Relaxed structures from a DFT study of these cases:
- 2,2,6,6-tetramethyl-3,5-heptanedione (enol) adsorbed on amorphous Al2O3 with 7.2 OH per nm²
- the reaction OH* + Hthd → thd* + H2O (Hthd = 2,2,6,6-tetramethyl-3,5-heptanedione (enol)) on amorphous Al2O3 with 7.2 OH per nm²
- the reaction Hthd → thd* + H* (by O-H scission; Hthd = 2,2,6,6-tetramethyl-3,5-heptanedione (enol)) on amorphous Al2O3 with 7.2 OH per nm²

They can include metastable forms and reference structures, such as a clean host or a free molecule. Learned potentials proposed many of the starting structures, and made any amorphous part.

A slab (Al72C11H48O124), relaxed in r2SCAN+rVV10 with the first 104 atoms held:
255
Lattice="14.9465 0 0 -0.4733 14.8365 0 0 0 35" pbc="T T F"
H 10.179 3.767 6
H 2.469 11.185 6
H 1.038 0.044 6.198
H 8.275 7.462 6.198
H 3.041 3.541 6.731
H 10.277 10.959 6.731
O 0.355 0.411 6.761
O 10.582 3.503 6.828
O 7.592 7.829 6.761
O 2.872 10.921 6.828
H 12.92 3.476 7.071
H 5.21 10.894 7.071
O 3.419 3.941 7.52
O 10.655 11.36 7.52
H 5.532 0.909 7.611
H 12.769 8.327 7.611
O 12.959 4.206 7.703
H 6.51 6.627 7.696
O 5.249 11.624 7.703
H 13.746 14.045 7.696
O 0.908 3.279 7.923
O 9.609 5.759 7.856
O 8.144 10.697 7.923
O 1.899 13.177 7.856
O 2.869 1.349 8.008
O 5.553 1.782 8.013
O 10.106 8.767 8.008
O 12.79 9.2 8.013
O 9.796 0.95 8.106
Al 0.861 1.464 8.097
Al 9.611 2.621 8.104
O 7.967 3.343 8.13
Al 11.228 4.802 8.081
O 2.086 8.368 8.106
Al 8.097 8.882 8.097
Al 1.901 10.039 8.104
O 0.257 10.761 8.13
Al 3.518 12.22 8.081
O 6.422 5.827 8.281
O 13.659 13.245 8.281
Al 8.092 5.105 8.485
Al 0.382 12.523 8.485
Al 4.02 2.601 8.626
O 11.853 6.381 8.639
Al 11.257 10.019 8.626
O 4.143 13.8 8.639
O 14.058 1.818 8.656
O 6.348 9.236 8.656
Al 2.06 4.405 8.78
Al 10.14 7.227 8.85
Al 9.296 11.824 8.78
Al 2.43 14.646 8.85
Al 14.329 3.702 8.858
Al 6.62 11.12 8.858
O 3.364 5.818 9.201
O 10.6 13.236 9.201
Al 6.812 2.434 9.336
O 10.482 3.667 9.326
Al 14.048 9.853 9.336
O 2.772 11.086 9.326
Al 10.332 0.011 9.432
O 1.192 0.202 9.424
Al 2.622 7.429 9.432
O 8.428 7.62 9.424
O 5.396 3.583 9.509
O 0.506 5.039 9.528
Al 5.085 5.312 9.5
O 12.633 11.001 9.509
O 7.743 12.458 9.528
Al 12.322 12.73 9.5
O 2.82 3.28 9.972
O 10.057 10.698 9.972
Al 12.64 7.015 10.114
Al 4.93 14.433 10.114
O 6.635 0.832 10.174
Al 13.199 1.684 10.16
O 8.344 5.219 10.245
O 13.872 8.251 10.174
Al 5.489 9.102 10.16
O 0.634 12.638 10.245
O 11.574 0.961 10.329
O 3.864 8.38 10.329
O 13.266 3.426 10.36
O 5.556 10.844 10.36
O 3.74 0.205 10.503
O 10.977 7.623 10.503
O 8.234 2.634 10.619
O 0.524 10.052 10.619
Al 7.493 6.852 10.739
O 1.411 7.275 10.674
Al -0.216 14.27 10.739
O 8.648 14.694 10.674
Al 9.451 3.925 10.782
Al 1.741 11.344 10.782
O 5.783 6.028 10.955
O 13.02 13.446 10.955
O 13.334 5.786 11.122
O 5.624 13.205 11.122
Al 0.322 5.853 11.183
Al 7.559 13.271 11.183
O 14.385 0.993 11.252
O 6.675 8.411 11.252
Al 7.978 1.094 11.604
Al 0.268 8.512 11.604
Al 2.655 3.538 11.642
Al 9.889 10.979 11.644
Al 12.511 4.326 11.699
Al 4.81 11.744 11.718
O 3.006 11.901 11.942
O 10.705 4.458 11.954
Al 2.926 0.388 12.082
Al 11.048 0.92 12.084
Al 10.177 7.835 12.088
Al 3.341 8.342 12.079
O 1.121 4.367 12.191
O 8.622 6.929 12.21
O 8.357 11.808 12.203
O 0.895 14.352 12.216
O 3.993 4.333 12.498
O 11.236 11.763 12.502
O 9.545 1.699 12.57
O 2.827 2.078 12.571
O 0.141 6.921 12.62
O 1.843 9.12 12.568
O 10.054 9.525 12.582
O 7.381 14.339 12.624
O 6.609 1.689 12.73
O 12.359 2.051 12.658
Al 5.177 5.745 12.681
O 4.658 9.459 12.651
Al 12.424 13.171 12.691
O 13.882 9.125 12.777
Al 13.95 1.244 12.897
Al 6.244 8.652 12.9
O 3.72 6.915 13.051
O 10.96 14.342 13.07
O 11.384 7.21 13.179
O 3.633 14.539 13.19
O 6.631 4.752 13.321
O 13.89 12.198 13.337
O 12.694 4.529 13.512
O 6.229 7.055 13.525
O 5.027 11.946 13.52
O 13.464 14.492 13.536
Al 5.409 0.752 13.725
Al 7.812 6.27 13.698
Al 0.111 13.716 13.727
Al 6.626 3.087 13.814
Al 10.83 4.843 13.809
Al 12.663 8.222 13.78
Al 13.9 10.539 13.846
Al 3.222 12.384 13.813
Al 0.677 3.848 13.873
Al 7.885 11.291 13.884
O 14.479 2.515 13.965
Al 3.664 3.43 14.039
O 6.808 9.907 13.961
Al 10.897 10.85 14.041
Al 9.472 2.043 14.313
O 9.1 5.138 14.321
Al 0.342 6.896 14.325
Al 1.794 9.508 14.307
Al 7.565 14.285 14.326
Al 4.837 10.253 14.418
O 1.451 12.633 14.351
O 5.037 2.42 14.465
Al 12.558 2.795 14.464
O 10.792 3.159 14.543
O 12.3 9.885 14.503
O 3.089 10.647 14.518
H 8.678 4.243 14.646
H 1.059 11.728 14.659
O 8.05 2.897 14.794
O 2.05 3.124 14.78
O 0.107 5.215 14.801
O 0.382 10.361 14.807
O 9.275 10.56 14.788
O 9.497 0.326 14.884
O 3.956 5.08 14.906
Al 3.505 6.993 14.916
O 13.622 7.226 14.92
O 8.557 7.435 14.916
O 1.791 7.768 14.877
O 11.191 12.504 14.914
O 7.35 12.633 14.875
Al 10.741 14.397 14.943
O 5.921 14.695 14.91
O 1.295 0.049 14.957
Al 13.162 5.446 15.081
O 4.58 8.529 15.133
O 12.323 1.104 15.179
O 11.381 5.749 15.329
O 3.714 13.195 15.418
Al 5.51 12.893 15.485
Al 8.738 9.053 15.592
Al 1.535 1.645 15.659
O 13.109 3.808 15.943
H 3.977 5.044 15.879
Al 9.876 6.537 15.85
H 11.281 12.429 15.879
Al 2.155 13.94 15.885
H 12.836 0.921 15.975
O 5.403 11.102 15.952
H 4.863 8.457 16.053
H 13.912 3.42 16.349
O 10.266 8.322 16.306
H 6.193 10.665 16.335
O 3.022 0.887 16.378
H 6.069 0.556 16.495
H 3.849 1.243 16.719
O 3.601 6.691 16.686
O 10.835 14.084 16.701
O 0.325 2.198 16.783
O 7.543 9.508 16.771
H 10.917 8.665 16.916
O 5.774 1.341 17.031
H 2.973 7.142 17.25
O 5.908 13.536 17.216
H 7.099 3.605 17.273
O 9.199 5.861 17.281
H 7.988 11.954 17.323
O 1.446 13.277 17.305
H 10.517 14.764 17.295
H 4.569 3.39 17.408
H 9.483 4.988 17.549
H 7.367 8.891 17.483
H 1.535 12.344 17.49
H 0.223 1.717 17.606
C 6.152 1.341 18.29
H 5.626 11.212 18.308
C 8.252 12.249 18.335
H 8.984 13.058 18.272
C 7.111 3.585 18.363
C 6.349 13.792 18.371
C 4.623 3.294 18.493
H 8.084 3.211 18.689
H 6.998 4.607 18.726
H 3.788 2.676 18.833
H 8.725 11.394 18.823
C 6.694 0.251 18.931
C 5.976 2.702 18.923
H 4.511 4.291 18.919
C 7.019 12.673 19.152
C 6.014 11.516 19.277
H 6.508 10.662 19.744
H 7.01 0.393 19.949
H 5.169 11.808 19.905
C 6.055 2.659 20.447
H 8.21 13.893 20.518
C 7.473 13.088 20.551
H 7.04 2.346 20.796
H 5.876 3.661 20.838
H 5.304 1.989 20.871
H 7.947 12.231 21.032
H 6.637 13.398 21.18

A slab (Al72C11H48O124), relaxed in r2SCAN+rVV10 with the first 104 atoms held:
255
Lattice="14.9465 0 0 -0.4733 14.8365 0 0 0 35" pbc="T T F"
H 10.179 3.767 6
H 2.469 11.185 6
H 1.038 0.044 6.198
H 8.275 7.462 6.198
H 3.041 3.541 6.731
H 10.277 10.959 6.731
O 0.355 0.411 6.761
O 10.582 3.503 6.828
O 7.592 7.829 6.761
O 2.872 10.921 6.828
H 12.92 3.476 7.071
H 5.21 10.894 7.071
O 3.419 3.941 7.52
O 10.655 11.36 7.52
H 5.532 0.909 7.611
H 12.769 8.327 7.611
O 12.959 4.206 7.703
H 6.51 6.627 7.696
O 5.249 11.624 7.703
H 13.746 14.045 7.696
O 0.908 3.279 7.923
O 9.609 5.759 7.856
O 8.144 10.697 7.923
O 1.899 13.177 7.856
O 2.869 1.349 8.008
O 5.553 1.782 8.013
O 10.106 8.767 8.008
O 12.79 9.2 8.013
O 9.796 0.95 8.106
Al 0.861 1.464 8.097
Al 9.611 2.621 8.104
O 7.967 3.343 8.13
Al 11.228 4.802 8.081
O 2.086 8.368 8.106
Al 8.097 8.882 8.097
Al 1.901 10.039 8.104
O 0.257 10.761 8.13
Al 3.518 12.22 8.081
O 6.422 5.827 8.281
O 13.659 13.245 8.281
Al 8.092 5.105 8.485
Al 0.382 12.523 8.485
Al 4.02 2.601 8.626
O 11.853 6.381 8.639
Al 11.257 10.019 8.626
O 4.143 13.8 8.639
O 14.058 1.818 8.656
O 6.348 9.236 8.656
Al 2.06 4.405 8.78
Al 10.14 7.227 8.85
Al 9.296 11.824 8.78
Al 2.43 14.646 8.85
Al 14.329 3.702 8.858
Al 6.62 11.12 8.858
O 3.364 5.818 9.201
O 10.6 13.236 9.201
Al 6.812 2.434 9.336
O 10.482 3.667 9.326
Al 14.048 9.853 9.336
O 2.772 11.086 9.326
Al 10.332 0.011 9.432
O 1.192 0.202 9.424
Al 2.622 7.429 9.432
O 8.428 7.62 9.424
O 5.396 3.583 9.509
O 0.506 5.039 9.528
Al 5.085 5.312 9.5
O 12.633 11.001 9.509
O 7.743 12.458 9.528
Al 12.322 12.73 9.5
O 2.82 3.28 9.972
O 10.057 10.698 9.972
Al 12.64 7.015 10.114
Al 4.93 14.433 10.114
O 6.635 0.832 10.174
Al 13.199 1.684 10.16
O 8.344 5.219 10.245
O 13.872 8.251 10.174
Al 5.489 9.102 10.16
O 0.634 12.638 10.245
O 11.574 0.961 10.329
O 3.864 8.38 10.329
O 13.266 3.426 10.36
O 5.556 10.844 10.36
O 3.74 0.205 10.503
O 10.977 7.623 10.503
O 8.234 2.634 10.619
O 0.524 10.052 10.619
Al 7.493 6.852 10.739
O 1.411 7.275 10.674
Al -0.216 14.27 10.739
O 8.648 14.694 10.674
Al 9.451 3.925 10.782
Al 1.741 11.344 10.782
O 5.783 6.028 10.955
O 13.02 13.446 10.955
O 13.334 5.786 11.122
O 5.624 13.205 11.122
Al 0.322 5.853 11.183
Al 7.559 13.271 11.183
O 14.385 0.993 11.252
O 6.675 8.411 11.252
Al 7.978 1.094 11.604
Al 0.268 8.512 11.604
Al 2.655 3.538 11.642
Al 9.889 10.979 11.644
Al 12.511 4.326 11.699
Al 4.81 11.744 11.718
O 3.006 11.901 11.942
O 10.705 4.458 11.955
Al 2.927 0.389 12.082
Al 11.048 0.921 12.084
Al 10.177 7.835 12.088
Al 3.341 8.343 12.079
O 1.121 4.367 12.191
O 8.622 6.929 12.21
O 8.357 11.809 12.203
O 0.896 14.352 12.216
O 3.994 4.333 12.497
O 11.236 11.763 12.503
O 9.545 1.7 12.57
O 2.828 2.079 12.571
O 0.141 6.921 12.62
O 1.843 9.12 12.567
O 10.053 9.525 12.582
O 7.38 14.34 12.624
O 6.608 1.689 12.729
O 12.359 2.053 12.657
Al 5.177 5.745 12.681
O 4.658 9.459 12.651
Al 12.425 13.172 12.691
O 13.882 9.125 12.776
Al 13.95 1.244 12.897
Al 6.244 8.652 12.9
O 3.72 6.915 13.051
O 10.961 14.343 13.071
O 11.384 7.211 13.179
O 3.633 14.539 13.19
O 6.632 4.752 13.321
O 13.891 12.199 13.337
O 12.694 4.53 13.512
O 6.229 7.055 13.525
O 5.028 11.946 13.52
O 13.465 14.493 13.536
Al 5.409 0.752 13.725
Al 7.812 6.271 13.697
Al 0.111 13.717 13.728
Al 6.626 3.087 13.813
Al 10.83 4.843 13.809
Al 12.663 8.223 13.78
Al 13.901 10.54 13.846
Al 3.224 12.384 13.813
Al 0.677 3.849 13.873
Al 7.884 11.291 13.883
O 14.479 2.516 13.965
Al 3.664 3.43 14.038
O 6.807 9.907 13.96
Al 10.897 10.852 14.043
Al 9.472 2.043 14.313
O 9.1 5.138 14.322
Al 0.342 6.897 14.325
Al 1.794 9.509 14.307
Al 7.566 14.285 14.326
Al 4.838 10.253 14.418
O 1.452 12.634 14.351
O 5.037 2.421 14.464
Al 12.559 2.797 14.464
O 10.793 3.159 14.544
O 12.3 9.887 14.503
O 3.09 10.648 14.517
H 8.678 4.243 14.646
H 1.061 11.73 14.66
O 8.05 2.896 14.793
O 2.05 3.124 14.78
O 0.107 5.216 14.801
O 0.382 10.361 14.807
O 9.275 10.561 14.787
O 9.498 0.326 14.884
O 3.954 5.08 14.905
Al 3.505 6.994 14.916
O 13.622 7.227 14.92
O 8.558 7.435 14.915
O 1.792 7.768 14.877
O 11.191 12.505 14.915
O 7.349 12.634 14.875
Al 10.743 14.399 14.944
O 5.922 14.697 14.912
O 1.297 0.049 14.957
Al 13.163 5.448 15.081
O 4.581 8.529 15.132
O 12.325 1.106 15.18
O 11.381 5.75 15.329
O 3.716 13.196 15.418
Al 5.511 12.894 15.486
Al 8.738 9.054 15.591
Al 1.536 1.646 15.659
Al 9.876 6.538 15.849
O 13.109 3.81 15.943
H 3.973 5.044 15.879
H 11.286 12.43 15.879
Al 2.157 13.941 15.886
H 12.854 0.917 15.964
O 5.403 11.102 15.952
H 4.862 8.458 16.053
O 10.267 8.324 16.303
H 6.192 10.664 16.336
O 3.023 0.889 16.378
H 13.912 3.422 16.35
H 6.073 0.56 16.48
H 3.849 1.244 16.723
O 3.602 6.692 16.686
O 10.837 14.085 16.702
O 0.324 2.197 16.783
O 7.541 9.505 16.77
H 10.911 8.665 16.923
O 5.778 1.34 17.025
H 7.128 3.599 17.244
H 2.973 7.142 17.249
O 5.91 13.531 17.217
O 9.202 5.865 17.283
H 7.993 11.944 17.317
O 1.448 13.276 17.304
H 10.543 14.773 17.298
H 4.596 3.396 17.401
H 7.365 8.885 17.481
H 1.551 12.345 17.496
H 0.237 1.73 17.615
H 9.497 4.998 17.558
H 8.997 13.057 18.246
C 6.178 1.346 18.277
C 7.15 3.582 18.334
H 5.642 11.216 18.317
C 8.267 12.249 18.324
C 6.367 13.795 18.364
C 4.662 3.309 18.486
H 8.124 3.199 18.65
H 7.051 4.606 18.696
H 3.826 2.701 18.841
H 8.745 11.399 18.815
C 6.728 0.259 18.915
C 6.013 2.71 18.907
H 4.562 4.311 18.905
C 7.04 12.678 19.147
C 6.034 11.524 19.283
H 6.53 10.671 19.752
H 7.061 0.407 19.927
H 5.192 11.819 19.914
C 6.105 2.672 20.43
C 7.504 13.1 20.54
H 8.244 13.901 20.499
H 7.093 2.358 20.772
H 5.932 3.676 20.82
H 5.357 2.005 20.863
H 7.977 12.244 21.024
H 6.672 13.417 21.173

A slab (Al72C11H48O124), relaxed in r2SCAN+rVV10 with the first 104 atoms held:
255
Lattice="14.9465 0 0 -0.4733 14.8365 0 0 0 35" pbc="T T F"
H 10.179 3.767 6
H 2.469 11.185 6
H 1.038 0.044 6.198
H 8.275 7.462 6.198
H 3.041 3.541 6.731
H 10.277 10.959 6.731
O 0.355 0.411 6.761
O 10.582 3.503 6.828
O 7.592 7.829 6.761
O 2.872 10.921 6.828
H 12.92 3.476 7.071
H 5.21 10.894 7.071
O 3.419 3.941 7.52
O 10.655 11.36 7.52
H 5.532 0.909 7.611
H 12.769 8.327 7.611
O 12.959 4.206 7.703
H 6.51 6.627 7.696
O 5.249 11.624 7.703
H 13.746 14.045 7.696
O 0.908 3.279 7.923
O 9.609 5.759 7.856
O 8.144 10.697 7.923
O 1.899 13.177 7.856
O 2.869 1.349 8.008
O 5.553 1.782 8.013
O 10.106 8.767 8.008
O 12.79 9.2 8.013
O 9.796 0.95 8.106
Al 0.861 1.464 8.097
Al 9.611 2.621 8.104
O 7.967 3.343 8.13
Al 11.228 4.802 8.081
O 2.086 8.368 8.106
Al 8.097 8.882 8.097
Al 1.901 10.039 8.104
O 0.257 10.761 8.13
Al 3.518 12.22 8.081
O 6.422 5.827 8.281
O 13.659 13.245 8.281
Al 8.092 5.105 8.485
Al 0.382 12.523 8.485
Al 4.02 2.601 8.626
O 11.853 6.381 8.639
Al 11.257 10.019 8.626
O 4.143 13.8 8.639
O 14.058 1.818 8.656
O 6.348 9.236 8.656
Al 2.06 4.405 8.78
Al 10.14 7.227 8.85
Al 9.296 11.824 8.78
Al 2.43 14.646 8.85
Al 14.329 3.702 8.858
Al 6.62 11.12 8.858
O 3.364 5.818 9.201
O 10.6 13.236 9.201
Al 6.812 2.434 9.336
O 10.482 3.667 9.326
Al 14.048 9.853 9.336
O 2.772 11.086 9.326
Al 10.332 0.011 9.432
O 1.192 0.202 9.424
Al 2.622 7.429 9.432
O 8.428 7.62 9.424
O 5.396 3.583 9.509
O 0.506 5.039 9.528
Al 5.085 5.312 9.5
O 12.633 11.001 9.509
O 7.743 12.458 9.528
Al 12.322 12.73 9.5
O 2.82 3.28 9.972
O 10.057 10.698 9.972
Al 12.64 7.015 10.114
Al 4.93 14.433 10.114
O 6.635 0.832 10.174
Al 13.199 1.684 10.16
O 8.344 5.219 10.245
O 13.872 8.251 10.174
Al 5.489 9.102 10.16
O 0.634 12.638 10.245
O 11.574 0.961 10.329
O 3.864 8.38 10.329
O 13.266 3.426 10.36
O 5.556 10.844 10.36
O 3.74 0.205 10.503
O 10.977 7.623 10.503
O 8.234 2.634 10.619
O 0.524 10.052 10.619
Al 7.493 6.852 10.739
O 1.411 7.275 10.674
Al -0.216 14.27 10.739
O 8.648 14.694 10.674
Al 9.451 3.925 10.782
Al 1.741 11.344 10.782
O 5.783 6.028 10.955
O 13.02 13.446 10.955
O 13.334 5.786 11.122
O 5.624 13.205 11.122
Al 0.322 5.853 11.183
Al 7.559 13.271 11.183
O 14.385 0.993 11.252
O 6.675 8.411 11.252
Al 7.978 1.094 11.604
Al 0.268 8.512 11.604
Al 2.655 3.538 11.642
Al 9.888 10.979 11.644
Al 12.511 4.326 11.699
Al 4.811 11.744 11.717
O 3.006 11.902 11.942
O 10.706 4.458 11.955
Al 2.926 0.388 12.081
Al 11.048 0.92 12.084
Al 10.177 7.835 12.088
Al 3.341 8.343 12.079
O 1.121 4.366 12.192
O 8.623 6.929 12.209
O 8.356 11.809 12.203
O 0.895 14.352 12.216
O 3.993 4.333 12.497
O 11.236 11.762 12.499
O 9.545 1.699 12.57
O 2.829 2.078 12.571
O 0.142 6.92 12.621
O 1.843 9.121 12.567
O 10.053 9.525 12.583
O 7.379 14.34 12.625
O 6.608 1.689 12.728
O 12.359 2.051 12.659
Al 5.177 5.746 12.681
O 4.658 9.461 12.651
Al 12.424 13.17 12.691
O 13.883 9.124 12.777
Al 13.951 1.243 12.897
Al 6.244 8.653 12.9
O 3.721 6.916 13.051
O 10.96 14.342 13.07
O 11.385 7.211 13.179
O 3.634 14.538 13.189
O 6.632 4.752 13.32
O 13.892 12.198 13.336
O 12.695 4.528 13.512
O 6.229 7.055 13.525
O 5.028 11.947 13.52
O 13.463 14.492 13.537
Al 5.409 0.753 13.723
Al 7.812 6.27 13.696
Al 0.11 13.716 13.727
Al 6.627 3.087 13.812
Al 10.831 4.842 13.809
Al 12.664 8.222 13.78
Al 13.901 10.539 13.845
Al 3.224 12.387 13.812
Al 0.677 3.848 13.873
Al 7.884 11.293 13.884
O 14.481 2.513 13.968
Al 3.665 3.43 14.038
O 6.809 9.907 13.962
Al 10.897 10.849 14.039
Al 9.472 2.043 14.314
O 9.1 5.138 14.322
Al 0.343 6.896 14.325
Al 1.794 9.509 14.306
Al 7.566 14.287 14.326
Al 4.837 10.255 14.418
O 1.452 12.634 14.353
O 5.037 2.42 14.463
Al 12.559 2.795 14.465
O 10.793 3.158 14.545
O 12.3 9.885 14.502
O 3.09 10.649 14.517
H 8.679 4.244 14.647
H 1.06 11.729 14.66
O 8.05 2.896 14.794
O 2.052 3.124 14.779
O 0.107 5.215 14.801
O 0.382 10.362 14.808
O 9.275 10.564 14.787
O 9.498 0.326 14.884
O 3.958 5.08 14.905
Al 3.506 6.995 14.916
O 13.622 7.226 14.92
O 8.558 7.436 14.911
O 1.792 7.769 14.877
O 11.199 12.502 14.907
O 7.348 12.636 14.876
Al 10.743 14.396 14.942
O 5.921 14.701 14.912
O 1.295 0.049 14.956
Al 13.163 5.447 15.081
O 4.582 8.53 15.132
O 12.323 1.103 15.183
O 11.381 5.75 15.329
O 3.716 13.198 15.417
Al 5.51 12.897 15.486
Al 8.735 9.055 15.589
Al 1.535 1.645 15.658
Al 9.875 6.538 15.846
O 13.11 3.809 15.943
H 3.979 5.043 15.878
H 11.298 12.429 15.871
Al 2.154 13.939 15.886
H 12.856 0.913 15.964
H 4.878 8.456 16.048
O 5.402 11.104 15.953
O 10.265 8.324 16.302
H 6.19 10.666 16.338
O 3.017 0.886 16.383
H 13.912 3.422 16.351
H 6.072 0.576 16.474
H 3.847 1.24 16.721
O 3.598 6.69 16.685
O 10.836 14.07 16.697
O 0.324 2.199 16.782
O 7.539 9.5 16.771
H 10.913 8.668 16.916
O 5.769 1.351 17.023
H 6.997 3.657 17.218
H 2.975 7.149 17.246
O 5.91 13.538 17.216
O 9.196 5.864 17.278
H 7.984 11.938 17.328
O 1.453 13.271 17.307
H 10.557 14.757 17.301
H 4.482 3.357 17.465
H 9.489 4.996 17.549
H 7.376 8.884 17.487
H 1.533 12.334 17.479
H 0.254 1.749 17.625
C 6.17 1.356 18.275
C 7.053 3.638 18.307
H 5.637 11.224 18.317
C 8.257 12.248 18.334
H 8.992 13.051 18.253
C 6.367 13.806 18.362
C 4.587 3.254 18.545
H 8.053 3.302 18.59
H 6.92 4.655 18.678
H 8.729 11.398 18.832
C 6.73 0.272 18.909
H 3.792 2.603 18.916
C 5.978 2.713 18.914
H 4.457 4.244 18.985
C 7.03 12.688 19.151
C 6.015 11.542 19.285
H 6.497 10.692 19.774
H 7.066 0.422 19.92
H 5.163 11.85 19.897
C 6.126 2.675 20.433
C 7.489 13.11 20.546
H 8.233 13.909 20.507
H 7.134 2.39 20.737
H 5.937 3.672 20.832
H 5.414 1.985 20.891
H 7.956 12.253 21.034
H 6.656 13.433 21.173
